Crystal record: Rb4K2OTe2 (I4/mmm)

Rb4K2OTe2 was built from Cs6OTe2 (Fm-3m; itself a constructed crystal) by replacing Cs by Rb, then replacing 33.3% of the Rb by K in an ordered pattern.

Structure relaxed by r2SCAN in our DFT code. Also run on that structure: the hybrid HSE06 (our DFT code). Relaxed separately: PBEsol (our DFT code).

Computing times, on virtual CPUs of a shared AMD EPYC server
Method | k-points | One run
r2SCAN (our DFT code) | 4×4×4 | 54 s on 1 CPU
PBEsol (our DFT code) | 4×4×4 | 28 s on 1 CPU
r2SCAN+D3(BJ)-ATM (our DFT code) | 4×4×4 | 29 s on 1 CPU
MS0 (VASP) | 4×4×4 | not given
HSE06 (our DFT code) | 3×3×3 | 41 s on 2 CPUs
DD-RSH-CAM (our DFT code) | 3×3×3 | 68 s on 2 CPUs
One run is the wall time to compute the 9-atom cell from scratch, at fixed geometry with those k-points, plus any analysis of its bands, orbitals and charges, which differs between methods. One run of DD-RSH-CAM (our DFT code) leaves out the run for its permittivity.

Spin-orbit coupling is left out of the properties listed below, though the crystal holds Te.

Property | Method and value
Band gap (eV) | r2SCAN gives 1.83, HSE06 gives 2.13, PBEsol gives 1.41
Formation energy (eV/atom) | r2SCAN gives −1.191, PBEsol gives −1.014
Volume per atom (Å³) | r2SCAN gives 36.55, PBEsol gives 35.30
Mean static permittivity | r2SCAN gives 9.1, PBEsol gives 10.4
Bulk modulus (GPa) | PBEsol gives 13
Harmonic-mean electron mass (m_e) | r2SCAN gives 0.323, PBEsol gives 0.256

In r2SCAN the gap is direct; the valence edge is mainly Te p. The hybrid DD-RSH-CAM in our DFT code disagrees on the band gap, giving 2.97 eV.

At 0 K, r2SCAN finds no imaginary vibration at the zone centre. Its r2SCAN energy of mixing from Rb6OTe2 and K6OTe2 in the Fm-3m structure is +3 meV/atom.

The crystal is tetragonal (I4/mmm). Its primitive cell in POSCAR format:
Rb4K2OTe2
1.0
0 5.571 5.4333
5.4333 0 5.4333
5.4333 5.571 0
O Te Rb K
1 2 4 2
Direct
0 0 0
0.25 0.25 0.25
0.75 0.75 0.75
0.7588 0.2412 0.2412
0.2412 0.7588 0.7588
0.2412 0.2412 0.7588
0.7588 0.7588 0.2412
0.2258 0.7742 0.2258
0.7742 0.2258 0.7742